Relaxed crystal structures

LiZnAs (F-43m), relaxed in HSE06:
{"group": "F-43m", "cell": {"a": 5.932}, "sites": [["Li", "4a", 0, 0, 0], ["Zn", "4b", 0.5, 0.5, 0.5], ["As", "4c", 0.25, 0.25, 0.25]]}

LiMgBi (F-43m), relaxed in HSE06:
{"group": "F-43m", "cell": {"a": 6.768}, "sites": [["Li", "4a", 0, 0, 0], ["Mg", "4b", 0.5, 0.5, 0.5], ["Bi", "4c", 0.25, 0.25, 0.25]]}

LiMgSb (F-43m), relaxed in HSE06:
{"group": "F-43m", "cell": {"a": 6.623}, "sites": [["Li", "4a", 0, 0, 0], ["Mg", "4b", 0.5, 0.5, 0.5], ["Sb", "4c", 0.25, 0.25, 0.25]]}

LiCaBi (Pnma), relaxed in HSE06:
{"group": "Pnma", "cell": {"a": 7.791, "b": 4.712, "c": 8.501}, "sites": [["Li", "4c", 0.15, 0.25, 0.071], ["Ca", "4c", 0.0115, 0.25, 0.7007], ["Bi", "4c", 0.2688, 0.25, 0.3985]]}

LiAgTe (F-43m), relaxed in HSE06:
{"group": "F-43m", "cell": {"a": 6.618}, "sites": [["Li", "4a", 0, 0, 0], ["Ag", "4b", 0.5, 0.5, 0.5], ["Te", "4c", 0.25, 0.25, 0.25]]}

KLiTe (P4/nmm), relaxed in HSE06:
{"group": "P4/nmm", "origin": 2, "cell": {"a": 4.828, "c": 7.717}, "sites": [["Li", "2a", 0.75, 0.25, 0], ["K", "2c", 0.25, 0.25, 0.6653], ["Te", "2c", 0.25, 0.25, 0.1975]]}

CsLiTe (P4/nmm), relaxed in HSE06:
{"group": "P4/nmm", "origin": 2, "cell": {"a": 5.051, "c": 8.316}, "sites": [["Li", "2a", 0.75, 0.25, 0], ["Cs", "2c", 0.25, 0.25, 0.6637], ["Te", "2c", 0.25, 0.25, 0.1727]]}

LiMgSb (P63mc), relaxed in HSE06:
{"group": "P6_3mc", "cell": {"a": 4.655, "c": 7.747}, "sites": [["Li", "2a", 0, 0, 0.68], ["Mg", "2b", "1/3", "2/3", -0.0838], ["Sb", "2b", "1/3", "2/3", 0.2865]]}

LiZnSb (F-43m), relaxed in HSE06:
{"group": "F-43m", "cell": {"a": 6.364}, "sites": [["Li", "4a", 0, 0, 0], ["Zn", "4b", 0.5, 0.5, 0.5], ["Sb", "4c", 0.25, 0.25, 0.25]]}

CsLiTe (P63/mmc), relaxed in HSE06:
{"group": "P6_3/mmc", "cell": {"a": 4.827, "c": 11.208}, "sites": [["Cs", "2a", 0, 0, 0], ["Li", "2c", "1/3", "2/3", 0.25], ["Te", "2d", "1/3", "2/3", 0.75]]}

CsLiTe (P-6m2), relaxed in HSE06:
{"group": "P-6m2", "cell": {"a": 4.801, "c": 5.648}, "sites": [["Cs", "1a", 0, 0, 0], ["Li", "1d", "1/3", "2/3", 0.5], ["Te", "1f", "2/3", "1/3", 0.5]]}

RbLiTe (P63/mmc), relaxed in HSE06:
{"group": "P6_3/mmc", "cell": {"a": 4.792, "c": 10.319}, "sites": [["Rb", "2a", 0, 0, 0], ["Li", "2c", "1/3", "2/3", 0.25], ["Te", "2d", "1/3", "2/3", 0.75]]}
